Relaxed structures from a DFT study of interstitial O at the coincidence interface of Al3Sc(111) with N-terminated TiN(111)

They can include metastable forms and reference structures, such as a clean host or a free molecule. Learned potentials proposed many of the starting structures, and made any amorphous part.

A slab (Al54N48OSc18Ti36), relaxed in r2SCAN with the first 36 atoms held:
157
Lattice="8.6688 5.0049 0 -8.6688 5.0049 0 0 0 33.49" pbc="T T F"
Ti -2.889 1.67 12.505
Ti -0.014 1.67 12.505
Ti 2.89 1.67 12.505
Ti -7.231 4.176 12.472
Ti -4.341 4.185 12.505
Ti -1.452 4.176 12.472
Ti 1.438 4.185 12.505
Ti 4.328 4.176 12.472
Ti 7.217 4.185 12.505
Ti -2.904 6.675 12.505
Ti 0.001 6.675 12.505
Ti 2.876 6.675 12.505
N -1.452 2.543 13.804
N 4.328 2.543 13.804
N -8.645 4.993 13.804
N -5.816 4.993 13.804
N -2.866 4.993 13.804
N -0.037 4.993 13.804
N 2.913 4.993 13.804
N 5.742 4.993 13.804
N 1.438 7.548 13.804
N -4.341 2.508 13.945
N 1.438 2.508 13.945
N -1.451 7.513 13.945
Al -5.83 3.368 14.939
Al -2.852 3.368 14.939
Al -0.051 3.368 14.939
Al 2.928 3.368 14.939
Al 5.728 3.368 14.939
Al -7.231 5.793 14.939
Al -1.451 5.793 14.939
Al 4.328 5.793 14.939
Al 0.038 8.373 14.939
Sc -1.452 0.84 15.127
Sc -4.341 5.845 15.127
Sc 1.438 5.845 15.127
N -0.006 0.004 6.503
N -4.341 2.507 6.504
N -1.451 2.507 6.502
N 1.439 2.507 6.504
N 4.328 2.507 6.502
N -5.786 5.009 6.503
N -2.895 5.009 6.503
N -0.006 5.009 6.503
N 2.884 5.009 6.503
N 5.773 5.009 6.502
N -1.451 7.512 6.504
N 1.439 7.512 6.502
Ti -1.451 0.839 7.33
Ti 1.439 0.838 7.332
Ti -5.785 3.341 7.332
Ti -2.895 3.341 7.332
Ti -0.006 3.341 7.332
Ti 2.884 3.341 7.332
Ti 5.773 3.341 7.332
Ti -4.34 5.843 7.33
Ti -1.451 5.843 7.332
Ti 1.439 5.843 7.33
Ti 4.328 5.843 7.332
Ti -0.006 8.346 7.332
N -2.896 1.673 8.868
N -0.007 1.673 8.868
N 2.884 1.673 8.868
N -7.23 4.176 8.867
N -4.341 4.176 8.868
N -1.451 4.176 8.866
N 1.439 4.176 8.869
N 4.328 4.176 8.866
N 7.218 4.176 8.868
N -2.896 6.678 8.868
N -0.006 6.678 8.868
N 2.883 6.678 8.868
Ti -0.008 0.007 10.025
Ti -4.34 2.508 10.033
Ti -1.451 2.506 10.025
Ti 1.439 2.508 10.033
Ti 4.328 2.506 10.025
Ti -5.783 5.011 10.025
Ti -2.897 5.012 10.025
Ti -0.004 5.011 10.025
Ti 2.882 5.012 10.025
Ti 5.775 5.011 10.025
Ti -1.451 7.513 10.033
Ti 1.439 7.511 10.025
N -1.451 0.84 11.29
N 1.438 0.844 11.277
N -5.782 3.34 11.276
N -2.9 3.34 11.276
N -0.002 3.34 11.276
N 2.879 3.34 11.277
N 5.777 3.34 11.276
N -4.341 5.845 11.29
N -1.451 5.849 11.277
N 1.438 5.845 11.29
N 4.328 5.849 11.277
N -0.01 8.345 11.277
Al -2.905 1.682 17.402
Al 0.002 1.68 17.403
Al 2.874 1.682 17.402
Sc -7.23 4.178 17.383
Al -4.341 4.164 17.399
Sc -1.45 4.178 17.384
Al 1.438 4.164 17.398
Sc 4.327 4.177 17.386
Al -2.886 6.686 17.4
Al -0.016 6.686 17.403
Al 2.893 6.687 17.4
Al -1.452 9.169 17.399
Sc -4.34 2.511 19.75
Sc -1.451 7.516 19.749
Al -0.004 0.006 19.772
Al -1.45 2.514 19.773
Sc 1.438 2.51 19.753
Al 4.327 2.513 19.774
Al -5.788 5.012 19.771
Al -2.893 5.013 19.771
Al -0.008 5.011 19.771
Al 2.885 5.011 19.773
Al 5.773 5.013 19.767
Al 1.441 7.518 19.773
Sc -1.451 0.845 22.133
Al 1.434 0.842 22.14
Al -5.79 3.347 22.127
Al -0.008 3.344 22.137
Al 2.881 3.346 22.137
Al 5.77 3.348 22.123
Al -2.894 3.351 22.127
Al -1.453 5.846 22.129
Sc 1.437 5.84 22.138
Al 4.328 5.846 22.124
Sc -4.349 5.853 22.137
Al -0.002 8.351 22.127
Al -2.862 1.679 24.523
Al -4.359 4.211 24.519
Sc -1.483 4.197 24.47
Sc 4.349 4.197 24.467
Al 7.232 4.216 24.518
Al -2.924 6.686 24.5
Al 0.007 6.658 24.525
Al 2.867 6.661 24.502
Sc 1.435 9.154 24.47
Al -0.027 1.669 24.554
Al 1.438 4.204 24.571
Al -5.769 6.677 24.577
Sc -1.472 7.534 26.791
Sc 4.321 7.507 26.788
Sc 1.462 2.538 26.925
Al -5.798 4.963 26.935
Al -0.071 5.042 26.94
Al 5.853 5.072 26.911
Al -1.467 2.506 27.018
Al 8.639 5.019 27.012
Al -2.969 5.054 27.006
Al 1.426 7.453 27.008
Al 2.876 5.087 27.056
Al -4.291 7.495 27.053
O 3.035 3.446 27.831

A slab (Al54N48OSc18Ti36), relaxed in r2SCAN with the first 36 atoms held:
157
Lattice="8.6688 5.0049 0 -8.6688 5.0049 0 0 0 33.49" pbc="T T F"
Ti -2.889 1.67 12.505
Ti -0.014 1.67 12.505
Ti 2.89 1.67 12.505
Ti -7.231 4.176 12.472
Ti -4.341 4.185 12.505
Ti -1.452 4.176 12.472
Ti 1.438 4.185 12.505
Ti 4.328 4.176 12.472
Ti 7.217 4.185 12.505
Ti -2.904 6.675 12.505
Ti 0.001 6.675 12.505
Ti 2.876 6.675 12.505
N -1.452 2.543 13.804
N 4.328 2.543 13.804
N -8.645 4.993 13.804
N -5.816 4.993 13.804
N -2.866 4.993 13.804
N -0.037 4.993 13.804
N 2.913 4.993 13.804
N 5.742 4.993 13.804
N 1.438 7.548 13.804
N -4.341 2.508 13.945
N 1.438 2.508 13.945
N -1.451 7.513 13.945
Al -5.83 3.368 14.939
Al -2.852 3.368 14.939
Al -0.051 3.368 14.939
Al 2.928 3.368 14.939
Al 5.728 3.368 14.939
Al -7.231 5.793 14.939
Al -1.451 5.793 14.939
Al 4.328 5.793 14.939
Al 0.038 8.373 14.939
Sc -1.452 0.84 15.127
Sc -4.341 5.845 15.127
Sc 1.438 5.845 15.127
N -0.006 0.004 6.503
N -4.341 2.507 6.504
N -1.451 2.507 6.503
N 1.439 2.507 6.504
N 4.328 2.507 6.503
N -5.786 5.009 6.503
N -2.896 5.009 6.503
N -0.006 5.009 6.503
N 2.884 5.009 6.503
N 5.773 5.009 6.503
N -1.451 7.512 6.504
N 1.439 7.512 6.503
Ti -1.451 0.838 7.33
Ti 1.439 0.838 7.332
Ti -5.786 3.341 7.332
Ti -2.895 3.341 7.332
Ti -0.006 3.341 7.332
Ti 2.884 3.341 7.332
Ti 5.773 3.341 7.332
Ti -4.341 5.843 7.33
Ti -1.451 5.843 7.332
Ti 1.439 5.843 7.33
Ti 4.328 5.843 7.332
Ti -0.006 8.346 7.332
N -2.896 1.673 8.868
N -0.007 1.673 8.868
N 2.884 1.673 8.868
N -7.23 4.176 8.867
N -4.341 4.176 8.869
N -1.451 4.176 8.867
N 1.439 4.176 8.869
N 4.328 4.176 8.867
N 7.218 4.176 8.869
N -2.896 6.678 8.868
N -0.006 6.678 8.868
N 2.883 6.678 8.868
Ti -0.008 0.007 10.025
Ti -4.341 2.508 10.033
Ti -1.451 2.506 10.025
Ti 1.438 2.508 10.033
Ti 4.328 2.506 10.025
Ti -5.783 5.011 10.025
Ti -2.898 5.012 10.025
Ti -0.004 5.011 10.025
Ti 2.882 5.012 10.025
Ti 5.775 5.011 10.025
Ti -1.451 7.513 10.033
Ti 1.439 7.511 10.025
N -1.451 0.84 11.29
N 1.438 0.844 11.277
N -5.782 3.34 11.276
N -2.9 3.339 11.277
N -0.003 3.34 11.276
N 2.879 3.34 11.277
N 5.777 3.34 11.276
N -4.341 5.845 11.29
N -1.451 5.849 11.277
N 1.438 5.845 11.29
N 4.328 5.849 11.277
N -0.01 8.345 11.277
Al -2.905 1.681 17.403
Al 0.003 1.682 17.4
Al 2.874 1.681 17.403
Sc -7.231 4.179 17.386
Al -4.34 4.163 17.399
Sc -1.45 4.177 17.384
Al 1.437 4.164 17.399
Sc 4.327 4.176 17.386
Al -2.885 6.687 17.399
Al -0.015 6.687 17.403
Al 2.894 6.688 17.399
Al -1.453 9.168 17.398
Sc 1.436 2.51 19.749
Al -0.008 0.007 19.768
Sc -4.342 2.509 19.753
Al -1.456 2.512 19.772
Al 4.326 2.511 19.771
Al -5.788 5.012 19.77
Al -2.892 5.009 19.772
Al -0.011 5.014 19.772
Al 2.882 5.013 19.768
Al 5.766 5.008 19.773
Sc -1.451 7.517 19.753
Al 1.439 7.521 19.774
Al 1.433 0.841 22.129
Al -2.889 3.342 22.133
Al -0.01 3.347 22.131
Al 2.881 3.349 22.127
Al 5.763 3.343 22.136
Al -5.788 3.352 22.137
Sc -4.335 5.844 22.123
Al -1.446 5.844 22.135
Al 4.323 5.84 22.144
Sc 7.208 5.843 22.127
Sc 1.437 5.857 22.129
Al -0.003 8.356 22.143
Al 2.877 1.68 24.436
Al -0.046 1.666 24.516
Sc -7.228 4.214 24.513
Al -4.326 4.216 24.525
Sc -1.441 4.175 24.481
Al 1.428 4.22 24.513
Sc 4.297 4.161 24.512
Al 7.195 4.192 24.526
Al -2.92 6.652 24.534
Al 0.03 6.675 24.537
Al 2.86 6.697 24.53
Al 5.799 6.655 24.536
Sc -4.31 2.52 26.813
Sc 1.499 2.484 26.838
Sc -1.436 7.496 26.815
Al 8.546 5.024 26.895
Al 2.823 5.117 26.898
Al -1.438 2.477 27.03
Al -5.682 4.92 27.043
Al -2.811 4.973 27.011
Al 0.036 5.029 27.03
Al 5.78 5.006 27.032
Al -4.198 7.483 27.046
Al 1.456 7.523 27.033
O -5.611 6.588 27.767

A slab (Al54N48OSc18Ti36), relaxed in r2SCAN with the first 36 atoms held:
157
Lattice="8.6688 5.0049 0 -8.6688 5.0049 0 0 0 33.49" pbc="T T F"
Ti -2.889 1.67 12.505
Ti -0.014 1.67 12.505
Ti 2.89 1.67 12.505
Ti -7.231 4.176 12.472
Ti -4.341 4.185 12.505
Ti -1.452 4.176 12.472
Ti 1.438 4.185 12.505
Ti 4.328 4.176 12.472
Ti 7.217 4.185 12.505
Ti -2.904 6.675 12.505
Ti 0.001 6.675 12.505
Ti 2.876 6.675 12.505
N -1.452 2.543 13.804
N 4.328 2.543 13.804
N -8.645 4.993 13.804
N -5.816 4.993 13.804
N -2.866 4.993 13.804
N -0.037 4.993 13.804
N 2.913 4.993 13.804
N 5.742 4.993 13.804
N 1.438 7.548 13.804
N -4.341 2.508 13.945
N 1.438 2.508 13.945
N -1.451 7.513 13.945
Al -5.83 3.368 14.939
Al -2.852 3.368 14.939
Al -0.051 3.368 14.939
Al 2.928 3.368 14.939
Al 5.728 3.368 14.939
Al -7.231 5.793 14.939
Al -1.451 5.793 14.939
Al 4.328 5.793 14.939
Al 0.038 8.373 14.939
Sc -1.452 0.84 15.127
Sc -4.341 5.845 15.127
Sc 1.438 5.845 15.127
O 4.036 2.333 5.106
N 4.491 2.601 6.187
N -0.006 0.005 6.5
N -1.458 2.499 6.495
N 1.458 2.517 6.53
N -5.768 5.021 6.529
N -2.931 5.022 6.517
N -0.019 5.006 6.501
N 2.877 4.973 6.518
N 5.757 4.985 6.527
N -1.481 7.511 6.527
N 1.428 7.511 6.495
N 4.319 7.503 6.502
Ti 1.43 0.834 7.349
Ti -2.903 3.326 7.33
Ti -0.029 3.338 7.335
Ti -1.461 5.843 7.346
Ti 1.422 5.845 7.328
Ti 4.323 5.835 7.346
Ti 7.208 5.83 7.333
Ti -0.023 8.344 7.334
Ti 2.87 8.328 7.336
Ti 5.749 3.327 7.433
Ti 2.809 3.375 7.439
Ti -4.349 5.763 7.436
N -4.34 4.193 8.843
N 1.453 4.169 8.843
N -2.9 1.675 8.857
N -0.008 1.669 8.863
N 2.89 1.677 8.86
N -7.234 4.176 8.862
N -1.447 4.171 8.858
N 4.323 4.164 8.86
N 7.221 4.178 8.862
N -2.909 6.68 8.861
N -0.007 6.673 8.857
N 2.88 6.684 8.86
Ti -4.339 2.519 10.031
Ti -1.449 2.504 10.029
Ti 1.441 2.497 10.048
Ti -5.792 5.018 10.039
Ti -2.886 5.015 10.043
Ti 0.006 5.006 10.023
Ti 2.89 5.02 10.044
Ti 5.769 5.014 10.04
Ti 8.654 5.008 10.022
Ti -1.451 7.505 10.047
Ti 1.439 7.513 10.028
Ti 4.327 2.505 10.054
N -1.452 0.84 11.289
N 1.433 0.841 11.283
N -5.781 3.341 11.276
N -2.899 3.339 11.276
N -0.001 3.34 11.277
N 2.877 3.341 11.28
N 5.779 3.34 11.281
N -4.34 5.842 11.294
N -1.442 5.845 11.279
N 1.438 5.846 11.291
N 4.329 5.86 11.279
N -0.011 8.344 11.275
Al -2.906 1.681 17.404
Al 0.003 1.682 17.401
Al 2.874 1.681 17.403
Sc -7.231 4.177 17.385
Al -4.341 4.165 17.4
Sc -1.451 4.177 17.384
Al 1.438 4.164 17.4
Sc 4.328 4.177 17.385
Al -2.886 6.687 17.401
Al -0.016 6.686 17.404
Al 2.893 6.686 17.401
Al -1.452 9.169 17.4
Sc -4.342 2.511 19.75
Sc 1.437 2.51 19.75
Sc -1.452 7.516 19.75
Al -0.006 0.007 19.773
Al -1.452 2.514 19.775
Al 4.327 2.514 19.775
Al -5.789 5.011 19.775
Al -2.896 5.012 19.773
Al -0.01 5.011 19.774
Al 2.884 5.011 19.773
Al 5.769 5.011 19.775
Al 1.437 7.519 19.775
Sc -1.454 0.845 22.136
Al 1.436 0.842 22.135
Al -5.79 3.348 22.133
Al -2.896 3.348 22.133
Al -0.011 3.348 22.133
Al 2.883 3.348 22.133
Al 5.769 3.348 22.133
Sc -4.344 5.85 22.136
Al -1.454 5.847 22.135
Sc 1.436 5.85 22.136
Al 4.325 5.847 22.135
Al -0.006 8.353 22.133
Al -2.877 1.667 24.538
Al -0.037 1.667 24.537
Sc -7.236 4.184 24.476
Al -4.346 4.214 24.532
Sc -1.457 4.184 24.476
Al 1.433 4.214 24.532
Sc 4.322 4.184 24.476
Al 7.212 4.214 24.532
Al -5.766 6.672 24.538
Al -2.926 6.672 24.537
Al 0.013 6.672 24.538
Al 2.853 6.672 24.537
Sc -4.349 2.524 26.819
Sc 1.43 2.524 26.819
Sc -1.459 7.529 26.819
Al -0.04 0.036 26.984
Al -1.459 2.493 26.992
Al -5.769 5.04 26.991
Al -2.93 5.041 26.984
Al 0.01 5.04 26.99
Al 2.85 5.041 26.984
Al 5.79 5.04 26.991
Al -4.348 7.498 26.991
Al 1.431 7.498 26.991

A slab (Al54N48OSc18Ti36), relaxed in r2SCAN with the first 36 atoms held:
157
Lattice="8.6688 5.0049 0 -8.6688 5.0049 0 0 0 33.49" pbc="T T F"
Ti -2.889 1.67 12.505
Ti -0.014 1.67 12.505
Ti 2.89 1.67 12.505
Ti -7.231 4.176 12.472
Ti -4.341 4.185 12.505
Ti -1.452 4.176 12.472
Ti 1.438 4.185 12.505
Ti 4.328 4.176 12.472
Ti 7.217 4.185 12.505
Ti -2.904 6.675 12.505
Ti 0.001 6.675 12.505
Ti 2.876 6.675 12.505
N -1.452 2.543 13.804
N 4.328 2.543 13.804
N -8.645 4.993 13.804
N -5.816 4.993 13.804
N -2.866 4.993 13.804
N -0.037 4.993 13.804
N 2.913 4.993 13.804
N 5.742 4.993 13.804
N 1.438 7.548 13.804
N -4.341 2.508 13.945
N 1.438 2.508 13.945
N -1.451 7.513 13.945
Al -5.83 3.368 14.939
Al -2.852 3.368 14.939
Al -0.051 3.368 14.939
Al 2.928 3.368 14.939
Al 5.728 3.368 14.939
Al -7.231 5.793 14.939
Al -1.451 5.793 14.939
Al 4.328 5.793 14.939
Al 0.038 8.373 14.939
Sc -1.452 0.84 15.127
Sc -4.341 5.845 15.127
Sc 1.438 5.845 15.127
O 1.44 1.756 5.372
N 1.438 2.621 6.295
N -4.336 2.51 6.506
N -1.412 2.53 6.523
N 4.289 2.53 6.523
N -5.744 4.995 6.513
N -2.897 5.013 6.508
N -0.002 5.008 6.527
N 2.879 5.008 6.527
N 5.775 5.013 6.508
N 8.621 4.995 6.513
N -1.456 7.515 6.506
N 1.439 7.514 6.514
Ti -7.23 5.829 7.249
Ti -2.897 3.348 7.337
Ti 5.775 3.348 7.337
Ti -1.453 5.852 7.342
Ti 4.331 5.853 7.342
Ti -0.048 3.373 7.417
Ti 2.926 3.373 7.417
Ti -4.337 5.843 7.357
Ti 7.214 5.843 7.357
Ti 1.439 5.856 7.359
Ti -0.009 8.34 7.351
Ti 2.887 8.34 7.351
N 2.874 1.675 8.85
N -7.23 4.185 8.846
N -2.898 1.675 8.869
N 0.002 1.675 8.85
N -4.333 4.178 8.865
N -1.447 4.173 8.858
N 1.439 4.165 8.861
N 4.324 4.173 8.858
N 7.21 4.178 8.865
N -2.894 6.68 8.869
N -0.007 6.681 8.87
N 2.884 6.681 8.87
Ti -0.007 0.014 10.018
Ti -4.34 2.51 10.042
Ti -1.451 2.504 10.039
Ti 1.438 2.505 10.032
Ti 4.328 2.503 10.039
Ti -5.784 5.019 10.018
Ti -2.891 5.011 10.027
Ti 5.769 5.01 10.027
Ti -1.451 7.515 10.042
Ti 1.439 7.517 10.024
Ti 0 5.018 10.052
Ti 2.878 5.019 10.052
N 1.438 0.844 11.275
N -5.782 3.344 11.274
N -2.899 3.34 11.278
N -0.001 3.338 11.278
N 2.878 3.338 11.279
N 5.776 3.34 11.278
N -4.339 5.841 11.291
N 7.215 5.841 11.291
N -1.453 5.851 11.281
N 1.438 5.852 11.295
N 4.33 5.851 11.281
N -0.01 8.349 11.274
Al -2.905 1.681 17.404
Al 0.003 1.682 17.401
Al 2.874 1.681 17.404
Sc -7.23 4.177 17.385
Al -4.341 4.164 17.4
Sc -1.451 4.177 17.385
Al 1.438 4.164 17.4
Sc 4.328 4.177 17.384
Al -2.886 6.687 17.401
Al -0.016 6.686 17.404
Al 2.893 6.687 17.401
Al -1.452 9.169 17.4
Sc -4.342 2.511 19.75
Sc -1.452 7.516 19.75
Al -0.006 0.007 19.773
Al -1.452 2.514 19.775
Sc 1.437 2.51 19.75
Al 4.327 2.514 19.775
Al -5.789 5.011 19.774
Al -2.895 5.011 19.773
Al -0.01 5.011 19.774
Al 2.884 5.011 19.773
Al 5.769 5.011 19.775
Al 1.438 7.519 19.775
Sc -1.454 0.845 22.136
Al 1.436 0.842 22.135
Al -5.79 3.348 22.133
Al -2.896 3.348 22.133
Al -0.011 3.348 22.133
Al 2.883 3.348 22.133
Al 5.769 3.348 22.133
Sc -4.344 5.85 22.136
Al -1.454 5.847 22.135
Sc 1.436 5.85 22.136
Al 4.325 5.847 22.135
Al -0.006 8.353 22.133
Al -2.877 1.667 24.538
Al -0.037 1.667 24.537
Sc -7.236 4.184 24.476
Al -4.346 4.214 24.532
Sc -1.457 4.184 24.476
Al 1.433 4.214 24.532
Sc 4.322 4.184 24.476
Al 7.212 4.214 24.532
Al -5.766 6.672 24.538
Al -2.926 6.672 24.537
Al 0.013 6.672 24.538
Al 2.853 6.672 24.537
Sc -4.349 2.524 26.819
Sc 1.43 2.524 26.819
Sc -1.459 7.529 26.819
Al -0.04 0.036 26.984
Al -1.459 2.493 26.991
Al -5.769 5.04 26.991
Al -2.93 5.041 26.984
Al 0.011 5.04 26.991
Al 2.85 5.041 26.984
Al 5.79 5.04 26.991
Al -4.348 7.498 26.991
Al 1.431 7.498 26.991

A slab (Al54N48OSc18Ti36), relaxed in r2SCAN with the first 36 atoms held:
157
Lattice="8.6688 5.0049 0 -8.6688 5.0049 0 0 0 33.49" pbc="T T F"
Ti -2.889 1.67 12.505
Ti -0.014 1.67 12.505
Ti 2.89 1.67 12.505
Ti -7.231 4.176 12.472
Ti -4.341 4.185 12.505
Ti -1.452 4.176 12.472
Ti 1.438 4.185 12.505
Ti 4.328 4.176 12.472
Ti 7.217 4.185 12.505
Ti -2.904 6.675 12.505
Ti 0.001 6.675 12.505
Ti 2.876 6.675 12.505
N -1.452 2.543 13.804
N 4.328 2.543 13.804
N -8.645 4.993 13.804
N -5.816 4.993 13.804
N -2.866 4.993 13.804
N -0.037 4.993 13.804
N 2.913 4.993 13.804
N 5.742 4.993 13.804
N 1.438 7.548 13.804
N -4.341 2.508 13.945
N 1.438 2.508 13.945
N -1.451 7.513 13.945
Al -5.83 3.368 14.939
Al -2.852 3.368 14.939
Al -0.051 3.368 14.939
Al 2.928 3.368 14.939
Al 5.728 3.368 14.939
Al -7.231 5.793 14.939
Al -1.451 5.793 14.939
Al 4.328 5.793 14.939
Al 0.038 8.373 14.939
Sc -1.452 0.84 15.127
Sc -4.341 5.845 15.127
Sc 1.438 5.845 15.127
O -0.798 2.885 5.373
N -1.55 2.449 6.294
N -0.044 0.026 6.523
N 1.472 2.478 6.514
N 4.328 2.502 6.505
N -5.789 5.009 6.509
N -2.895 4.964 6.523
N 2.883 5.008 6.514
N 5.771 5.013 6.527
N -0.015 5.053 6.513
N -1.453 7.509 6.511
N 1.434 7.514 6.505
N 4.331 7.508 6.528
Ti 0.006 3.348 7.247
Ti 5.767 3.334 7.343
Ti -4.347 5.842 7.336
Ti -0.011 8.341 7.338
Ti 2.874 8.344 7.343
Ti 1.441 0.835 7.36
Ti 2.891 3.341 7.352
Ti -2.944 3.361 7.415
Ti -1.452 5.847 7.36
Ti 1.443 5.849 7.35
Ti 4.317 5.837 7.361
Ti 7.212 5.792 7.413
N -0.013 1.679 8.85
N -1.448 4.167 8.848
N 1.431 4.172 8.848
N -2.886 1.678 8.861
N -4.335 4.174 8.86
N 4.326 4.173 8.869
N 7.219 4.181 8.861
N -5.782 6.67 8.864
N -2.899 6.679 8.87
N -0.011 6.684 8.865
N 2.88 6.677 8.871
N 1.438 9.178 8.868
Ti -0.006 0.007 10.039
Ti -1.448 2.507 10.024
Ti 1.432 2.505 10.027
Ti 4.327 2.504 10.034
Ti -5.78 5.006 10.028
Ti -2.896 5.013 10.039
Ti -0.01 5.006 10.018
Ti 2.876 5.008 10.024
Ti -1.453 7.518 10.036
Ti 1.436 7.509 10.034
Ti 5.768 5.01 10.052
Ti 4.324 7.507 10.059
N -1.451 0.842 11.292
N 1.442 0.845 11.277
N -5.784 3.34 11.28
N -2.898 3.339 11.279
N -0.002 3.34 11.274
N 2.875 3.338 11.275
N 5.776 3.337 11.28
N -4.341 5.844 11.293
N 1.435 5.842 11.288
N 4.322 5.846 11.281
N -1.449 5.852 11.278
N -0.011 8.345 11.279
Al -2.905 1.681 17.404
Al 0.003 1.681 17.401
Al 2.874 1.681 17.404
Sc -7.23 4.177 17.384
Al -4.341 4.164 17.4
Sc -1.451 4.177 17.385
Al 1.438 4.164 17.4
Sc 4.328 4.177 17.385
Al -2.886 6.687 17.401
Al -0.016 6.686 17.404
Al 2.893 6.687 17.401
Al -1.452 9.169 17.4
Sc -4.342 2.511 19.75
Sc 1.437 2.51 19.75
Al -0.006 0.007 19.773
Al -1.452 2.514 19.775
Al 4.327 2.514 19.775
Al -5.789 5.011 19.775
Al -2.895 5.011 19.773
Al -0.01 5.011 19.774
Al 2.884 5.011 19.773
Al 5.769 5.011 19.775
Sc -1.452 7.516 19.75
Al 1.438 7.519 19.775
Sc -1.454 0.845 22.136
Al 1.436 0.842 22.135
Al -5.79 3.348 22.133
Al -2.896 3.348 22.133
Al -0.011 3.348 22.133
Al 2.883 3.348 22.133
Al 5.769 3.348 22.133
Sc -4.344 5.85 22.136
Al -1.454 5.847 22.135
Sc 1.436 5.85 22.136
Al 4.325 5.847 22.135
Al -0.006 8.353 22.133
Al -2.877 1.667 24.538
Al -0.037 1.667 24.537
Sc -7.236 4.184 24.476
Al -4.346 4.214 24.532
Sc -1.457 4.184 24.476
Al 1.433 4.214 24.532
Sc 4.322 4.184 24.476
Al 7.212 4.214 24.532
Al -5.766 6.672 24.538
Al -2.926 6.672 24.537
Al 0.013 6.672 24.538
Al 2.853 6.672 24.537
Sc -4.349 2.524 26.819
Sc 1.43 2.524 26.819
Sc -1.459 7.529 26.819
Al -0.04 0.036 26.984
Al -1.459 2.493 26.991
Al -5.769 5.04 26.991
Al -2.93 5.041 26.984
Al 0.011 5.04 26.991
Al 2.85 5.041 26.984
Al 5.79 5.04 26.991
Al -4.348 7.498 26.991
Al 1.431 7.498 26.992

A slab (Al54N48OSc18Ti36), relaxed in r2SCAN with the first 36 atoms held:
157
Lattice="8.6688 5.0049 0 -8.6688 5.0049 0 0 0 33.49" pbc="T T F"
Ti -2.889 1.67 12.505
Ti -0.014 1.67 12.505
Ti 2.89 1.67 12.505
Ti -7.231 4.176 12.472
Ti -4.341 4.185 12.505
Ti -1.452 4.176 12.472
Ti 1.438 4.185 12.505
Ti 4.328 4.176 12.472
Ti 7.217 4.185 12.505
Ti -2.904 6.675 12.505
Ti 0.001 6.675 12.505
Ti 2.876 6.675 12.505
N -1.452 2.543 13.804
N 4.328 2.543 13.804
N -8.645 4.993 13.804
N -5.816 4.993 13.804
N -2.866 4.993 13.804
N -0.037 4.993 13.804
N 2.913 4.993 13.804
N 5.742 4.993 13.804
N 1.438 7.548 13.804
N -4.341 2.508 13.945
N 1.438 2.508 13.945
N -1.451 7.513 13.945
Al -5.83 3.368 14.939
Al -2.852 3.368 14.939
Al -0.051 3.368 14.939
Al 2.928 3.368 14.939
Al 5.728 3.368 14.939
Al -7.231 5.793 14.939
Al -1.451 5.793 14.939
Al 4.328 5.793 14.939
Al 0.038 8.373 14.939
Sc -1.452 0.84 15.127
Sc -4.341 5.845 15.127
Sc 1.438 5.845 15.127
O -4.341 5.844 3.733
Ti -4.341 5.843 5.356
N 4.328 2.567 6.325
N -5.838 4.979 6.324
N -2.844 4.979 6.324
N 0 0.004 6.517
N -1.454 2.512 6.517
N 1.437 2.507 6.485
N -0.013 5.009 6.517
N 2.887 5.003 6.517
N 5.769 5.003 6.517
N -1.449 7.512 6.485
N 1.442 7.517 6.517
N 4.328 7.51 6.485
Ti -1.451 0.838 7.329
Ti -0.005 3.34 7.33
Ti 2.935 3.276 7.263
Ti -5.755 3.418 7.263
Ti -2.926 3.418 7.263
Ti -7.148 5.831 7.263
Ti -1.533 5.831 7.264
Ti 1.439 5.843 7.329
Ti 4.328 5.844 7.33
Ti -2.947 8.281 7.263
Ti -0.007 8.345 7.33
N -7.21 4.187 8.85
N -1.471 4.187 8.85
N 4.328 4.153 8.85
N -0.018 1.682 8.888
N 2.845 1.695 8.907
N -4.341 4.131 8.907
N 1.425 4.182 8.888
N 7.231 4.182 8.888
N -2.858 6.7 8.907
N 0.005 6.687 8.889
N 2.885 6.664 8.888
N 5.771 6.664 8.888
Ti -5.764 5.024 9.936
Ti -2.918 5.025 9.936
Ti -4.341 7.489 9.936
Ti -0.002 0.021 10.014
Ti -1.466 2.506 10.014
Ti 1.423 2.518 10.018
Ti -0.011 5.026 10.014
Ti 2.872 5.001 10.014
Ti 5.783 5 10.014
Ti -1.437 7.524 10.018
Ti 1.453 7.511 10.014
Ti 4.328 7.497 10.018
N -1.452 0.84 11.288
N 1.447 0.843 11.274
N -5.779 3.349 11.274
N -2.903 3.348 11.274
N -0.011 3.345 11.278
N 2.885 3.333 11.274
N 5.77 3.333 11.273
N -4.341 5.845 11.272
N -1.46 5.848 11.274
N 1.438 5.845 11.288
N 4.328 5.84 11.279
N -0.003 8.349 11.278
Al -2.905 1.682 17.404
Al 0.003 1.681 17.402
Al 2.873 1.682 17.403
Sc -7.231 4.177 17.385
Al -4.341 4.164 17.4
Sc -1.451 4.177 17.384
Al 1.438 4.164 17.4
Sc 4.328 4.177 17.384
Al -2.886 6.687 17.401
Al -0.016 6.686 17.404
Al 2.893 6.687 17.402
Al -1.452 9.169 17.4
Al -0.006 0.007 19.774
Sc -4.342 2.511 19.751
Al -1.452 2.514 19.775
Sc 1.437 2.511 19.751
Al 4.327 2.514 19.775
Al -5.79 5.011 19.774
Al -2.896 5.012 19.773
Al -0.01 5.011 19.775
Al 2.883 5.012 19.774
Al 5.769 5.011 19.775
Sc -1.453 7.516 19.751
Al 1.437 7.519 19.775
Sc -1.454 0.845 22.137
Al 1.435 0.842 22.136
Al -5.79 3.348 22.134
Al -2.896 3.348 22.133
Al -0.011 3.348 22.134
Al 2.883 3.348 22.133
Al 5.768 3.348 22.134
Al -1.454 5.847 22.136
Sc 1.435 5.85 22.137
Al 4.325 5.848 22.136
Sc -4.344 5.85 22.136
Al -0.007 8.353 22.133
Al -2.877 1.667 24.538
Al -0.037 1.667 24.538
Sc -7.237 4.184 24.477
Al -4.347 4.214 24.532
Sc -1.457 4.184 24.477
Al 1.433 4.214 24.532
Sc 4.322 4.184 24.477
Al 7.212 4.214 24.533
Al -5.766 6.672 24.538
Al -2.927 6.672 24.538
Al 0.013 6.672 24.538
Al 2.853 6.672 24.538
Sc -4.349 2.524 26.82
Sc 1.43 2.524 26.82
Sc -1.459 7.529 26.82
Al -0.04 0.036 26.985
Al -1.459 2.493 26.992
Al 4.32 2.493 26.992
Al -5.769 5.04 26.991
Al -2.93 5.041 26.985
Al 0.01 5.04 26.991
Al 2.849 5.041 26.985
Al 5.79 5.04 26.991
Al 1.431 7.498 26.992
